Relaxed point defects in SnBa2O4 (I4/mmm)

Each is one defect in a periodic cell, named by the atoms that it adds and removes. Nearby atoms may have rearranged, and its site needn't be the most stable one. Unless it was free, the lattice is the bulk crystal's, which may come from another functional.

One O vacancy (Ba18O35Sn9, charge +2), loosely relaxed in r2SCAN:
62
Lattice="-6.2381 -6.2381 -6.6563 -6.2381 6.2381 -6.6563 6.2381 -6.2381 -6.6563" pbc="T T T"
O -4.184 -4.186 -15.397
Ba -2.078 -6.241 -15.266
Ba -6.238 -2.079 -15.266
Ba -2.111 -2.113 -15.282
O -2.079 -8.325 -13.334
Sn 0 -8.322 -13.307
O -4.18 -6.239 -13.327
O -6.238 -4.181 -13.326
Sn -4.159 -4.161 -13.333
O -2.078 -4.155 -13.335
Sn 0.001 -4.156 -13.308
O -8.321 -2.081 -13.334
O -4.153 -2.081 -13.335
Sn -8.321 -0.001 -13.308
Sn -4.155 -0.001 -13.307
O 0.001 -10.481 -13.115
O 0.001 -1.997 -13.116
O -10.479 0 -13.116
O -1.997 0 -13.112
Ba -2.171 -10.304 -11.363
Ba -2.078 -6.239 -11.373
Ba -2.173 -2.174 -11.366
Ba -6.237 -2.078 -11.372
O 0.001 -8.288 -11.257
O 0 -4.188 -11.258
O -4.134 -4.136 -11.267
O -8.287 0 -11.257
O -4.19 0.001 -11.256
O -2.199 -6.24 -8.7
O 2.201 -6.239 -8.699
O -6.238 -2.201 -8.698
O -2.051 -2.053 -8.743
O 2.051 -2.053 -8.743
O -2.052 2.05 -8.741
O -6.237 2.197 -8.7
Ba 0 -4.161 -8.61
Ba -4.124 -4.126 -8.628
Ba 4.125 -4.126 -8.629
Ba -4.16 -0.002 -8.609
Ba -4.125 4.124 -8.625
Ba 0.001 0 -8.548
O 0 -6.239 -6.719
O -2.084 -4.16 -6.679
O 2.085 -4.16 -6.678
O -4.159 -2.087 -6.679
Sn -2.078 -2.079 -6.679
O 0 -2.059 -6.671
Sn 2.079 -2.079 -6.678
O -6.238 -0.001 -6.716
O -2.057 -0.001 -6.671
O -4.158 2.084 -6.679
Sn -2.078 2.077 -6.677
Ba 0 -4.161 -4.718
Ba -4.064 -4.067 -4.706
Ba -4.159 0 -4.717
Ba 0.001 -0.001 -4.741
Ba -4.063 4.064 -4.71
O -2.104 -2.103 -4.613
O 2.103 -2.104 -4.612
O -2.103 2.102 -4.612
O -0.001 0 -2.174
Sn 0 -0.002 -0.201

One O vacancy (Ba18O35Sn9, charge +1, atomic moments summing to 0.5 μB), relaxed in r2SCAN:
62
Lattice="-6.2381 -6.2381 -6.6563 -6.2381 6.2381 -6.6563 6.2381 -6.2381 -6.6563" pbc="T T T"
O -4.185 -4.187 -15.397
Ba -2.078 -6.239 -15.271
Ba -6.238 -2.079 -15.271
Ba -2.08 -2.081 -15.259
O -2.085 -8.316 -13.332
O -4.179 -6.239 -13.314
O -6.238 -4.18 -13.313
Sn -4.163 -4.165 -13.328
O -2.085 -4.163 -13.333
O -8.313 -2.087 -13.331
O -4.162 -2.087 -13.332
O 0.001 -10.403 -13.219
O 0 -2.076 -13.221
O -10.401 -0.001 -13.219
O -2.075 -0.001 -13.218
Ba -2.077 -6.239 -11.371
Ba -2.16 -2.162 -11.379
Ba -6.238 -2.078 -11.37
O 0.001 -8.281 -11.257
O 0 -4.195 -11.257
O -4.144 -4.145 -11.257
O -8.279 0 -11.256
O -4.197 0 -11.256
O -2.138 -6.24 -8.72
O 2.14 -6.239 -8.72
O -6.238 -2.141 -8.72
O -2.051 -2.054 -8.741
O 2.053 -2.054 -8.741
O -6.237 2.137 -8.72
O -2.052 2.051 -8.741
Ba -4.158 -4.16 -8.602
Ba 0 -4.161 -8.615
Ba 4.158 -4.16 -8.602
Ba -4.159 -0.001 -8.615
Ba -4.157 4.157 -8.602
Ba 0 -0.001 -8.533
Sn -2.071 -6.239 -6.661
O 0 -6.239 -6.711
Sn 2.072 -6.239 -6.661
O -2.075 -4.153 -6.676
O 2.076 -4.153 -6.676
Sn -6.238 -2.073 -6.662
O -4.152 -2.077 -6.677
Sn -2.074 -2.075 -6.672
O 0 -2.06 -6.657
Sn 2.075 -2.075 -6.671
O -6.238 -0.001 -6.708
O -2.058 -0.001 -6.657
Sn -6.238 2.071 -6.662
O -4.152 2.075 -6.676
Sn -2.074 2.073 -6.671
Ba 0.001 -4.161 -4.714
Ba -4.077 -4.078 -4.722
Ba 4.078 -4.078 -4.722
Ba -4.16 -0.001 -4.714
Ba 0.001 -0.001 -4.705
Ba -4.078 4.077 -4.722
O -2.093 -2.093 -4.6
O 2.093 -2.094 -4.6
O -2.093 2.092 -4.6
O 0 -0.001 -2.056
Sn 0.001 -0.001 -0.023

One Ba vacancy (Ba17O36Sn9, charge -2), relaxed in r2SCAN:
62
Lattice="-6.2381 -6.2381 -6.6563 -6.2381 6.2381 -6.6563 6.2381 -6.2381 -6.6563" pbc="T T T"
O -4.014 -8.458 -15.379
O -4.014 -4.015 -15.378
Ba -2.117 -6.238 -15.255
Ba -6.236 -2.117 -15.255
Ba -2.088 -2.087 -15.273
O -2.068 -8.326 -13.269
Sn 0 -8.319 -13.306
O -4.071 -6.237 -13.296
O 0 -6.238 -13.282
Sn -4.173 -4.172 -13.345
Sn 0 -4.156 -13.306
O -6.238 -4.068 -13.295
O -2.068 -4.149 -13.27
O -8.326 -2.068 -13.27
O -4.149 -2.067 -13.269
Sn -8.32 0.001 -13.307
O -6.238 0 -13.283
Sn -4.157 0.001 -13.306
Ba -2.092 -6.237 -11.367
Ba -6.237 -2.091 -11.366
O -0.002 -0.001 -11.362
Ba -2.019 -10.454 -11.328
O -4.18 -4.179 -11.263
Ba -2.02 -2.021 -11.328
O 0 -8.349 -11.232
O 0 -4.126 -11.232
O -8.351 0.001 -11.233
O -4.125 0.003 -11.233
O -2.04 -6.239 -8.721
O 2.04 -6.239 -8.721
O -2.222 -2.222 -8.723
O -6.239 -2.04 -8.72
O -6.237 2.04 -8.721
O -2.225 2.224 -8.722
Ba 4.151 -4.151 -8.617
Ba -4.15 -4.149 -8.616
Ba -0.002 -4.122 -8.597
Ba -4.121 -0.001 -8.598
Ba -4.152 4.151 -8.617
O -4.151 -6.238 -6.714
O 4.151 -6.238 -6.714
O -6.238 -4.15 -6.714
Sn -2.065 -2.064 -6.69
Sn 2.065 -2.064 -6.69
Sn -2.065 2.065 -6.689
O -6.239 4.151 -6.714
O -2.088 -4.17 -6.615
O 2.088 -4.169 -6.616
O 0 -2.168 -6.641
O -4.17 -2.089 -6.613
O -2.168 0 -6.64
O -4.17 2.089 -6.613
Ba -0.002 0.002 -4.821
Ba -4.219 -4.218 -4.671
Ba -0.001 -4.147 -4.711
Ba -4.144 -0.001 -4.711
Ba -4.219 4.22 -4.672
O -2.057 -2.059 -4.607
O 2.057 -2.058 -4.608
O -2.06 2.061 -4.607
O 0.001 0 -2.121
Sn 0 0 -0.065

One Sn vacancy (Ba18O36Sn8, charge -4), loosely relaxed in r2SCAN:
62
Lattice="-6.2381 -6.2381 -6.6563 -6.2381 6.2381 -6.6563 6.2381 -6.2381 -6.6563" pbc="T T T"
O -6.236 -6.237 -17.512
O -4.174 -4.176 -15.377
Ba -2.095 -6.239 -15.273
Ba -6.237 -2.097 -15.273
Ba -1.899 -1.903 -15.183
O -2.083 -8.287 -13.313
O -4.106 -6.24 -13.313
O -2.083 -4.192 -13.314
O -6.238 -4.109 -13.314
Sn -4.136 -4.139 -13.314
O -8.286 -2.085 -13.312
O -4.189 -2.086 -13.314
O -10.27 -0.002 -13.313
O -6.238 -0.002 -13.313
Sn -4.184 -0.002 -13.313
Ba -2.094 -6.239 -11.353
Ba -6.237 -2.096 -11.354
Ba -1.901 -1.904 -11.443
O 0.001 -8.244 -11.221
O -8.302 -4.173 -11.248
O -4.173 -4.173 -11.25
O -0.001 -4.234 -11.22
O -8.242 0 -11.22
O -4.233 -0.002 -11.22
O -6.239 -6.236 -9.115
O -2.004 -6.241 -8.75
O -6.238 -2.006 -8.75
O 2.005 -6.24 -8.75
O -2.062 -2.066 -8.721
O 2.066 -2.067 -8.721
O -6.236 2.002 -8.749
O -2.068 2.068 -8.721
Ba 0 -4.145 -8.617
Ba -4.141 -0.001 -8.617
Ba -4.335 -4.338 -8.526
Ba 4.335 -4.336 -8.527
Ba -4.335 4.331 -8.527
Ba 0.001 -0.002 -8.45
Sn -2.053 -6.239 -6.657
O 4.033 -6.24 -6.657
O -2.047 -4.155 -6.657
O 2.049 -4.156 -6.656
O -6.237 -4.033 -6.657
Sn -6.237 -2.055 -6.657
Sn -2.1 -2.102 -6.657
O 0.001 -2.134 -6.656
Sn 2.102 -2.102 -6.656
O -4.153 -2.047 -6.657
O -6.237 -0.001 -6.657
O -2.13 -0.001 -6.657
O -4.154 2.046 -6.655
Sn -6.238 2.053 -6.656
Sn -2.1 2.1 -6.656
O -6.237 4.031 -6.656
Ba 0.001 -0.003 -4.863
Ba -4.335 -4.337 -4.787
Ba 4.336 -4.337 -4.787
Ba -4.335 4.333 -4.787
Ba 0.001 -4.143 -4.696
Ba -4.142 -0.001 -4.696
O -2.064 -2.065 -4.594
O 2.067 -2.067 -4.592

One interstitial O atom (Ba18O37Sn9, charge -2), loosely relaxed in r2SCAN:
64
Lattice="-6.2381 -6.2381 -6.6563 -6.2381 6.2381 -6.6563 6.2381 -6.2381 -6.6563" pbc="T T T"
O -6.219 -6.222 -17.928
O -4.149 -8.3 -15.403
O -4.081 -4.16 -15.402
Ba -2.073 -10.398 -15.281
Ba -2.082 -6.225 -15.258
Ba -10.391 -2.081 -15.289
Ba -6.246 -2.08 -15.292
Ba -2.082 -2.093 -15.257
O -6.264 -4.159 -13.498
O -2.081 -8.355 -13.37
O -0.038 -10.397 -13.305
O -4.16 -6.242 -13.341
Sn -4.181 -4.159 -13.339
O -2.079 -4.159 -13.257
O -4.16 -2.076 -13.341
Sn -8.319 -0.024 -13.324
O -8.316 -2.107 -13.181
Ba -6.242 -6.232 -11.381
Ba -6.24 -2.087 -11.38
O 0.018 -8.332 -11.271
Ba -2.079 -6.2 -11.314
O -4.543 -4.161 -11.347
O 0.386 -4.159 -11.347
Ba -2.079 -2.119 -11.314
O -4.18 0.017 -11.272
O -8.316 0.074 -11.261
O -2.082 -4.16 -10.009
O -2.08 2.078 -8.767
O -2.08 -6.612 -8.661
O 2.088 -6.258 -8.747
Ba -4.123 -4.159 -8.698
Ba -0.048 -4.159 -8.704
O -6.252 -2.053 -8.746
O -2.08 -1.707 -8.661
O -6.319 2.077 -8.746
Ba -4.152 0 -8.634
Ba -0.009 -0.001 -8.635
O -4.133 2.078 -6.84
O -4.163 -6.237 -6.671
O 0.002 -6.235 -6.672
Sn 2.081 -6.236 -6.681
O 4.157 -6.201 -6.714
O -2.079 -4.16 -6.739
O 2.113 -4.159 -6.653
Sn -6.241 -2.083 -6.681
O -4.163 -2.081 -6.672
Sn -2.081 -2.056 -6.667
O 0.002 -2.083 -6.672
Sn 2.081 -2.082 -6.681
O -6.239 -0.004 -6.684
Sn -6.215 2.079 -6.682
Sn -2.079 2.079 -6.683
O -6.239 4.162 -6.684
O -2.079 0.026 -6.526
Ba -4.151 -4.157 -4.753
Ba -0.009 -4.159 -4.748
Ba 4.158 -4.159 -4.735
Ba -4.155 0.002 -4.727
Ba -4.156 4.156 -4.728
O -2.079 -2.155 -4.604
O 2.057 -2.095 -4.615
O -2.082 2.079 -4.597
O -0.013 -0.028 -2.091
Sn -0.004 0.004 -0.026

One interstitial O atom (Ba18O37Sn9, charge -1, atomic moments summing to 0.8 μB), loosely relaxed in r2SCAN:
64
Lattice="-6.2381 -6.2381 -6.6563 -6.2381 6.2381 -6.6563 6.2381 -6.2381 -6.6563" pbc="T T T"
O -6.231 -6.24 -17.93
O -4.131 -8.321 -15.391
O -4.097 -4.167 -15.409
Ba -2.082 -10.39 -15.279
Ba -2.082 -6.234 -15.271
Ba -10.384 -2.079 -15.29
Ba -6.253 -2.083 -15.29
Ba -2.078 -2.092 -15.283
O -6.261 -4.169 -13.455
O -4.156 -6.241 -13.357
Sn -4.181 -4.162 -13.351
O -4.161 -2.079 -13.351
O -0.045 -10.392 -13.286
Sn -4.15 -8.31 -13.319
O -2.081 -8.307 -13.315
Sn -0.012 -8.31 -13.318
O -2.08 -4.146 -13.25
O -8.318 -2.11 -13.229
Ba -2.082 -10.379 -11.381
Ba -6.242 -2.102 -11.393
Ba -2.077 -2.009 -11.406
O 0.023 -8.304 -11.26
Ba -2.08 -6.141 -11.313
O -4.431 -4.202 -11.335
O 0.271 -4.203 -11.334
O -8.316 0.031 -11.271
O -4.17 -0.005 -11.273
O -2.08 -3.918 -9.816
O -6.3 2.068 -8.752
O -2.081 2.075 -8.765
O -2.078 -6.519 -8.702
O 2.093 -6.245 -8.745
O -6.267 -2.082 -8.734
O -2.08 -1.88 -8.723
Ba -4.252 -4.169 -8.641
Ba 0.092 -4.165 -8.641
Ba -4.156 -0.013 -8.634
Ba -0.004 -0.013 -8.636
O -4.137 2.07 -6.799
Sn -2.08 -6.26 -6.681
O -4.165 -6.238 -6.675
O 0.005 -6.238 -6.676
Sn 2.082 -6.235 -6.681
O 4.158 -6.203 -6.722
O -2.08 -4.172 -6.708
O -4.163 -2.095 -6.686
Sn -2.081 -2.097 -6.674
O 0.002 -2.094 -6.687
O -6.243 -0.003 -6.701
O -2.081 -0.014 -6.652
Sn -6.217 2.076 -6.694
Sn -2.08 2.063 -6.694
O -6.236 4.159 -6.695
O 2.121 -4.155 -6.63
Ba -4.153 -4.171 -4.744
Ba -0.007 -4.167 -4.744
Ba -4.148 -0.004 -4.74
Ba -0.012 -0.003 -4.74
Ba -4.158 4.14 -4.736
O -2.082 -2.131 -4.615
O 2.053 -2.066 -4.605
O -2.082 2.036 -4.617
O -0.016 -0.005 -2.089
Sn -0.004 0.002 -0.024

One interstitial Ba atom (Ba19O36Sn9, charge +2), loosely relaxed in r2SCAN:
64
Lattice="-6.2381 -6.2381 -6.6563 -6.2381 6.2381 -6.6563 6.2381 -6.2381 -6.6563" pbc="T T T"
O -6.223 -6.192 -17.936
O -4.114 -8.303 -15.394
Ba -6.218 -6.2 -15.266
Ba -2.08 -6.215 -15.312
O -4.01 -4.16 -15.314
Ba -6.215 -2.114 -15.265
Ba -2.082 -2.101 -15.314
O -2.08 -8.393 -13.389
O -6.219 -4.16 -13.363
O -0.079 -10.397 -13.284
O -4.131 -6.246 -13.295
O -0.029 -6.246 -13.295
O -8.319 -2.06 -13.31
O -4.13 -2.072 -13.296
O -0.03 -2.071 -13.297
Sn -4.134 -4.158 -13.25
Sn -0.026 -4.158 -13.25
O -2.08 -4.16 -12.88
Ba -2.08 -6.743 -11.478
Ba -2.08 -1.575 -11.483
Ba -10.363 -2.06 -11.409
Ba -6.273 -2.057 -11.408
O -8.319 0.148 -11.355
O 0.015 -8.363 -11.278
O -4.174 0.047 -11.28
O -4.354 -4.162 -11.182
O 0.198 -4.158 -11.184
Ba -2.074 -4.166 -10.007
O -2.083 -6.435 -8.83
O -2.081 -1.886 -8.832
O 2.125 -6.253 -8.74
O -6.285 -2.063 -8.738
O -6.39 2.078 -8.657
O -2.079 2.079 -8.732
Ba 4.161 -4.161 -8.647
Ba -4.182 0.04 -8.613
Ba -4.183 4.12 -8.608
Ba -4.662 -4.162 -8.525
Ba 0.493 -4.163 -8.53
O -2.082 -4.158 -7.131
Sn -2.08 -6.212 -6.763
Sn -2.08 -2.105 -6.763
O -4.167 -6.213 -6.72
O 0.007 -6.213 -6.72
Sn 2.069 -6.247 -6.683
O 4.158 -6.162 -6.734
Sn -6.23 -2.072 -6.68
O -4.168 -2.104 -6.721
O 0.007 -2.105 -6.722
Sn 2.07 -2.071 -6.679
O -2.081 -0.02 -6.655
O -4.179 2.077 -6.707
Sn -2.08 2.079 -6.68
O 2.156 -4.159 -6.63
Ba -4.139 -4.157 -4.707
Ba -0.022 -4.159 -4.707
Ba 4.158 -4.157 -4.711
O -2.08 -2.23 -4.7
Ba -4.121 -0.023 -4.746
Ba -0.039 -0.024 -4.75
O 2.062 -2.125 -4.621
O -2.08 2.08 -4.627
O -0.046 -0.017 -2.084
Sn 0.008 -0.008 -0.027

One interstitial Sn atom (Ba18O36Sn10, charge +4), relaxed in r2SCAN:
64
Lattice="-6.2381 -6.2381 -6.6563 -6.2381 6.2381 -6.6563 6.2381 -6.2381 -6.6563" pbc="T T T"
O -6.182 -6.162 -17.959
O -4.171 -8.281 -15.401
Ba -2.078 -10.397 -15.332
Ba -2.08 -6.271 -15.283
Ba -6.138 -6.186 -15.264
O -3.996 -4.16 -15.292
Ba -6.138 -2.131 -15.265
Ba -2.081 -2.047 -15.283
O -8.318 -2.008 -13.55
O -2.08 -8.445 -13.422
O -6.181 -4.159 -13.272
Sn -4.114 -4.159 -13.253
Sn -0.046 -4.159 -13.253
O -4.11 -6.237 -13.247
O -0.05 -6.237 -13.246
O -4.109 -2.082 -13.247
O -0.051 -2.081 -13.248
O -2.08 -4.161 -12.729
Ba -2.08 -6.879 -11.447
Ba -10.371 -2.052 -11.383
Ba -6.267 -2.052 -11.382
Ba -2.08 -1.438 -11.447
O 0.058 -8.395 -11.302
O -4.219 0.076 -11.302
O -8.32 -0.075 -11.247
O -4.041 -4.159 -11.081
O -0.119 -4.157 -11.082
Sn -2.079 -4.159 -10.469
O -2.081 -5.699 -9.126
O -2.082 -2.618 -9.125
O -2.079 2.078 -8.757
O 2.066 -6.278 -8.744
O -6.225 -2.041 -8.744
Ba -4.259 0.052 -8.607
O -6.403 2.078 -8.635
Ba -4.26 4.106 -8.607
Ba -4.391 -4.16 -8.466
Ba 0.227 -4.16 -8.468
O -2.08 -0.072 -6.892
O -4.114 -6.258 -6.752
O -0.047 -6.258 -6.752
O 4.158 -6.11 -6.766
O -4.114 -2.06 -6.753
O -0.047 -2.06 -6.753
Sn -6.211 -6.224 -6.708
Sn 2.049 -6.225 -6.708
O -6.241 -4.159 -6.658
O 2.08 -4.159 -6.658
Sn -6.209 -2.094 -6.708
Sn 2.05 -2.093 -6.708
Sn -2.08 2.079 -6.729
Sn -2.081 -6.204 -6.624
O -2.08 -4.159 -6.579
Sn -2.08 -2.114 -6.625
O -4.217 2.079 -6.616
Ba 4.158 -4.159 -4.759
Ba -4.155 -4.159 -4.668
Ba -0.006 -4.159 -4.666
Ba -4.132 -0.028 -4.726
Ba -0.029 -0.027 -4.726
O -2.079 2.08 -4.705
O 2.019 -2.156 -4.646
O -2.08 -2.005 -4.592
O 0.012 -0.041 -2.088

One interstitial Sn atom (Ba18O36Sn10, charge +2), loosely relaxed in r2SCAN:
64
Lattice="-6.2381 -6.2381 -6.6563 -6.2381 6.2381 -6.6563 6.2381 -6.2381 -6.6563" pbc="T T T"
O -6.015 -6.174 -17.906
O -4.15 -4.191 -15.422
Ba -2.093 -6.29 -15.331
Ba -6.243 -2.086 -15.278
Ba -2.094 -2.053 -15.256
Ba -5.962 -6.234 -15.157
O -2.095 -8.312 -13.414
Sn -4.209 -4.189 -13.395
O -2.096 -4.175 -13.354
O -8.332 -2.144 -13.364
Sn -8.333 -0.046 -13.358
O -4.122 -6.259 -13.337
O -0.066 -6.258 -13.336
O -6.237 -4.213 -13.289
O -4.174 -2.132 -13.297
O -0.016 -2.131 -13.297
Sn -4.171 -0.031 -13.304
Sn -0.019 -0.029 -13.304
O -2.095 0.066 -13.106
Ba -2.095 -10.033 -11.464
Sn -2.098 -3.137 -11.532
Ba -2.094 -6.431 -11.386
Ba -10.38 -2.081 -11.409
Ba -6.281 -2.083 -11.405
O -0.03 -8.323 -11.302
O -3.931 -4.288 -11.313
O -0.261 -4.286 -11.316
O -8.331 -0.093 -11.298
O -4.415 0.061 -11.251
Ba -2.097 -0.407 -10.424
O -2.093 -6.28 -8.765
O -6.245 -2.084 -8.768
O 2.057 -2.085 -8.77
O -6.273 2.047 -8.766
O -2.095 2.059 -8.799
O 2.149 -6.295 -8.71
O -2.093 -2.292 -8.733
Ba -4.152 -4.199 -8.601
Ba -0.037 -4.198 -8.604
Ba 4.144 -4.212 -8.643
Ba -4.182 4.156 -8.625
Ba -4.46 0.001 -8.505
O -2.094 -0.04 -6.869
O -4.175 -6.283 -6.747
O -0.015 -6.284 -6.747
O -6.251 -4.176 -6.699
O 2.063 -4.177 -6.7
Sn -6.237 -2.118 -6.717
O -4.178 -2.082 -6.685
Sn -2.094 -2.105 -6.698
O -0.01 -2.081 -6.686
Sn 2.048 -2.118 -6.718
Sn -2.095 2.022 -6.723
Sn -6.222 2.051 -6.74
O -2.094 -4.198 -6.63
O -4.194 2.026 -6.634
Ba -4.146 -4.18 -4.753
Ba -0.038 -4.179 -4.755
Ba -4.139 -0.066 -4.709
Ba -0.053 -0.068 -4.708
O -2.094 1.969 -4.657
O 2.078 -2.083 -4.647
O -2.093 -2.008 -4.635
O -0.1 -0.058 -2.053

One interstitial Sn atom (Ba18O36Sn10, charge +3, atomic moments summing to 0.9 μB), loosely relaxed in r2SCAN:
64
Lattice="-6.2381 -6.2381 -6.6563 -6.2381 6.2381 -6.6563 6.2381 -6.2381 -6.6563" pbc="T T T"
O -6.203 -6.171 -17.948
O -4.155 -8.291 -15.404
Ba -2.08 -6.256 -15.301
Ba -6.153 -6.191 -15.27
O -4.017 -4.16 -15.309
Ba -6.152 -2.126 -15.27
Ba -2.08 -2.063 -15.301
O -8.319 -2.03 -13.52
O -2.08 -8.419 -13.409
O -0.022 -10.397 -13.315
O -4.115 -6.242 -13.271
O -0.045 -6.242 -13.271
O -6.191 -4.159 -13.308
Sn -4.11 -4.159 -13.255
Sn -0.049 -4.159 -13.254
O -4.115 -2.076 -13.272
O -0.046 -2.076 -13.271
O -2.08 -4.16 -12.825
Ba -2.08 -6.82 -11.438
Ba -10.361 -2.057 -11.397
Ba -6.277 -2.056 -11.398
Ba -2.08 -1.496 -11.44
O 0.036 -8.386 -11.292
O -8.319 -0.068 -11.292
O -4.196 0.067 -11.292
O -4.142 -4.159 -11.12
O -0.02 -4.157 -11.12
Sn -2.08 -4.162 -10.332
O -2.08 -5.879 -8.907
O -2.08 -2.441 -8.91
O -2.079 2.078 -8.768
O 2.083 -6.268 -8.747
Ba 4.158 -4.159 -8.671
O -6.243 -2.052 -8.747
O -6.383 2.078 -8.651
Ba -4.246 0.047 -8.614
Ba -4.247 4.11 -8.614
Ba -4.439 -4.16 -8.477
Ba 0.277 -4.16 -8.479
O -2.08 -0.05 -6.863
O 4.158 -6.137 -6.753
O -4.143 -6.254 -6.73
O -0.018 -6.254 -6.731
Sn -6.22 -6.231 -6.701
Sn -2.08 -6.202 -6.702
Sn 2.059 -6.232 -6.701
O 2.099 -4.159 -6.659
Sn -6.219 -2.087 -6.701
O -4.143 -2.064 -6.731
Sn -2.08 -2.117 -6.703
O -0.018 -2.064 -6.732
Sn 2.059 -2.087 -6.701
O -4.207 2.079 -6.652
Sn -2.08 2.079 -6.733
O -2.08 -4.159 -6.582
Ba -4.133 -4.158 -4.69
Ba -0.027 -4.159 -4.689
Ba 4.158 -4.16 -4.75
Ba -4.123 -0.023 -4.741
Ba -0.038 -0.023 -4.742
O -2.08 2.079 -4.698
O 2.042 -2.147 -4.636
O -2.08 -2.011 -4.637
O -0.005 -0.028 -2.091

O in place of one Ba atom (Ba17O37Sn9, charge -2), loosely relaxed in r2SCAN:
63
Lattice="-6.2381 -6.2381 -6.6563 -6.2381 6.2381 -6.6563 6.2381 -6.2381 -6.6563" pbc="T T T"
O -5.911 -6.408 -17.979
O -8.511 -3.96 -15.333
O -3.993 -3.99 -15.345
Ba -10.393 -2.082 -15.252
Ba -2.084 -10.385 -15.238
Ba -2.109 -6.235 -15.231
Ba -6.234 -2.139 -15.231
Ba -2.09 -2.092 -15.242
Sn -4.183 -8.287 -13.342
O -2.067 -8.296 -13.267
Sn 0.004 -8.32 -13.27
O -4.068 -6.228 -13.287
O 0.017 -6.239 -13.286
Sn -8.29 -4.181 -13.327
Sn -4.156 -4.162 -13.316
O -2.052 -4.161 -13.255
Sn 0.011 -4.157 -13.286
O -6.226 -4.062 -13.271
O -10.401 -0.019 -13.324
Sn -8.315 -0.007 -13.277
O -6.233 -0.005 -13.311
Sn -4.147 0.003 -13.27
O -0.007 -10.42 -13.241
O -8.307 -2.071 -13.233
O -4.125 -2.059 -13.227
O -2.041 0.013 -13.242
Ba -6.237 -6.235 -11.467
Ba -2.13 -10.321 -11.292
O -4.198 -8.267 -11.254
Ba -2.087 -6.212 -11.344
Ba -10.344 -2.126 -11.303
Ba -6.21 -2.088 -11.337
O -0.008 -8.297 -11.202
O -8.285 -4.186 -11.24
O -4.17 -4.185 -11.236
O 0.014 -4.135 -11.212
Ba -1.986 -1.995 -11.244
O -8.317 -0.012 -11.206
O -4.197 0.016 -11.21
O -0.729 0.223 -10.349
O -6.257 -6.204 -8.778
O -2.071 -6.241 -8.692
O 2.121 -6.24 -8.679
O -2.258 -2.285 -8.671
O 2.236 -2.235 -8.707
O -6.225 -2.105 -8.679
O -6.221 2.051 -8.699
Ba -4.151 -4.155 -8.591
Ba -0.001 -4.12 -8.572
Ba -4.077 0.003 -8.586
Sn -6.227 -6.243 -6.746
Sn -2.068 -2.077 -6.656
O -6.229 4.164 -6.709
O -2.095 -4.184 -6.56
O 2.079 -4.164 -6.602
O -0.005 -2.174 -6.629
O -4.173 -2.102 -6.561
O -2.164 -0.007 -6.618
O -4.163 2.076 -6.575
Ba -0.005 -4.151 -4.686
Ba -4.135 -0.01 -4.684
Ba -4.213 -4.211 -4.615
O -2.052 -2.061 -4.576

O in place of one Ba atom (Ba17O37Sn9, charge -4), loosely relaxed in r2SCAN:
63
Lattice="-6.2381 -6.2381 -6.6563 -6.2381 6.2381 -6.6563 6.2381 -6.2381 -6.6563" pbc="T T T"
O -5.917 -6.261 -18.077
Ba -8.166 -4.297 -17.846
O -3.997 -4.021 -15.369
O -8.386 -3.684 -15.288
Ba -2.092 -6.253 -15.241
Ba -6.215 -2.116 -15.246
Ba -2.075 -2.092 -15.233
Sn -4.149 -8.322 -13.331
O -2.052 -8.281 -13.292
O -4.077 -6.251 -13.313
Sn -8.283 -4.166 -13.333
Sn -4.147 -4.179 -13.33
O -2.051 -4.221 -13.293
O -6.215 -4.078 -13.274
O -4.126 -2.087 -13.268
Sn -8.303 -0.014 -13.305
Sn -4.157 -0.014 -13.288
O -2.065 -0.01 -13.273
O -0.022 -6.251 -13.229
O -8.315 -2.057 -13.112
Ba -2.084 -6.248 -11.361
Ba -6.221 -2.092 -11.35
O -4.179 -8.267 -11.256
O -4.184 -4.24 -11.256
Ba -10.419 -2.04 -11.316
O -4.521 -0.016 -11.297
O 0.071 -8.338 -11.222
O 0.075 -4.159 -11.225
Ba -1.921 -1.955 -11.186
O -8.334 -0.009 -11.208
O -2.056 -0.007 -9.874
O -2.033 -6.253 -8.738
O 2.15 -6.249 -8.708
O 2.238 -2.242 -8.714
O -6.247 -2.086 -8.71
Ba -4.064 -0.015 -8.651
O -6.252 2.053 -8.713
Ba -4.154 -4.177 -8.625
Ba 4.164 -4.167 -8.578
Ba 0.019 -4.144 -8.591
O -2.151 -2.565 -8.633
Ba -4.159 4.154 -8.625
O -4.11 -6.251 -6.85
O -0.009 -6.249 -6.787
Sn -6.201 -6.251 -6.724
O -6.213 -4.159 -6.708
Sn -2.046 -2.098 -6.674
O -6.215 4.133 -6.719
O 2.111 -4.178 -6.613
O 0.021 -2.186 -6.621
Sn -6.221 -2.089 -6.638
O -4.149 -2.102 -6.627
O -2.134 -0.014 -6.62
Sn -6.221 2.063 -6.641
O -4.149 2.075 -6.633
O -2.078 -4.207 -6.464
Ba 0 -0.015 -4.821
Ba -4.188 -4.231 -4.661
Ba 0.015 -4.172 -4.697
Ba -4.116 -0.012 -4.72
O -2.054 -2.03 -4.586
O -2.052 1.998 -4.588
O -0.064 -0.007 -2.116
